Relaxed crystal structures

Ba8Mn8O21 (Pm), relaxed in r2SCAN+U:
{"group": "Pm", "cell": {"a": 5.688, "b": 9.361, "c": 9.896, "beta": 90.36}, "sites": [["Ba", "1a", 0, 0, 0], ["Ba", "1a", 0.4824, 0, 0.5004], ["Ba", "1b", 0.4953, 0.5, 0.8334], ["Ba", "1b", 0.9816, 0.5, 0.3304], ["Ba", "2c", 0.4821, 0.2624, 0.1687], ["Ba", "2c", 0.9828, 0.2202, 0.66], ["Mn", "2c", 0.0024, 0.1393, 0.3353], ["Mn", "2c", 0.4884, 0.1383, 0.833], ["Mn", "2c", 0.5044, 0.3591, 0.503], ["Mn", "2c", 0.987, 0.355, 0.9983], ["O", "1a", 0.2203, 0, 0.2588], ["O", "1a", 0.2698, 0, 0.7623], ["O", "1a", 0.4945, 0, 0.9781], ["O", "1a", 0.7032, 0, 0.7597], ["O", "1a", 0.9843, 0, 0.4801], ["O", "1b", 0.2043, 0.5, 0.054], ["O", "1b", 0.4827, 0.5, 0.3624], ["O", "1b", 0.7223, 0.5, 0.5842], ["O", "1b", 0.7691, 0.5, 0.0513], ["O", "2c", 0.2386, 0.2516, 0.9093], ["O", "2c", 0.2397, 0.2669, 0.4316], ["O", "2c", 0.4824, 0.2507, 0.672], ["O", "2c", 0.7378, 0.2512, 0.9085], ["O", "2c", 0.7373, 0.2344, 0.4048], ["O", "2c", 0.9803, 0.2407, 0.1699]]}

MnVO4 (Imma), relaxed in r2SCAN+U:
{"group": "Imma", "cell": {"a": 5.784, "b": 6.201, "c": 7.059}, "sites": [["Mn", "4c", 0.25, 0.25, 0.25], ["V", "4e", 0, 0.25, 0.7086], ["O", "8h", 0, 0.0487, 0.2395], ["O", "8i", 0.2338, 0.25, 0.5681]]}

MnVO4 (C2/c), relaxed in r2SCAN+U:
{"group": "C2/c", "cell": {"a": 5.62, "b": 8.168, "c": 6.384, "beta": 95.08}, "sites": [["Mn", "4a", 0, 0, 0], ["V", "4e", 0, 0.3525, 0.25], ["O", "8f", 0.0037, 0.232, 0.0386], ["O", "8f", 0.2407, 0.9745, 0.2321]]}

NaMnO2 (C2/m), relaxed in r2SCAN+U:
{"group": "C2/m", "cell": {"a": 5.674, "b": 2.867, "c": 5.774, "beta": 113.26}, "sites": [["Mn", "2a", 0, 0, 0], ["Na", "2d", 0, 0.5, 0.5], ["O", "4i", 0.2941, 0, 0.7939]]}

Ba4Mn3O10 (Cmce), relaxed in r2SCAN+U:
{"group": "Cmce", "cell": {"a": 5.692, "b": 13.131, "c": 12.782}, "sites": [["Ba", "8f", 0, 0.0385, 0.3587], ["Ba", "8f", 0, 0.2442, 0.111], ["Mn", "4a", 0, 0, 0], ["Mn", "8f", 0, 0.1239, 0.8472], ["O", "8e", 0.25, 0.383, 0.25], ["O", "8f", 0, 0.0331, 0.1447], ["O", "8f", 0, 0.2384, 0.3535], ["O", "16g", 0.2193, 0.1027, 0.9619]]}

Na2MnO3 (C2/m), relaxed in r2SCAN+U:
{"group": "C2/m", "cell": {"a": 5.19, "b": 8.993, "c": 5.593, "beta": 108.55}, "sites": [["Na", "2a", 0, 0, 0], ["Na", "2d", 0, 0.5, 0.5], ["Na", "4g", 0, 0.343, 0], ["Mn", "4h", 0, 0.1673, 0.5], ["O", "4i", 0.1924, 0, 0.7002], ["O", "8j", 0.2436, 0.1886, 0.3004]]}

Na3MnO4 (Pmn21), relaxed in r2SCAN+U:
{"group": "Pmn2_1", "cell": {"a": 7.012, "b": 6.051, "c": 5.482}, "sites": [["Na", "4b", 0.2438, 0.3239, 0.986], ["Na", "2a", 0, 0.1508, 0.4833], ["Mn", "2a", 0, 0.8214, -0.0031], ["O", "4b", 0.2001, 0.6897, 0.8992], ["O", "2a", 0, 0.0883, 0.9022], ["O", "2a", 0, 0.816, 0.3048]]}
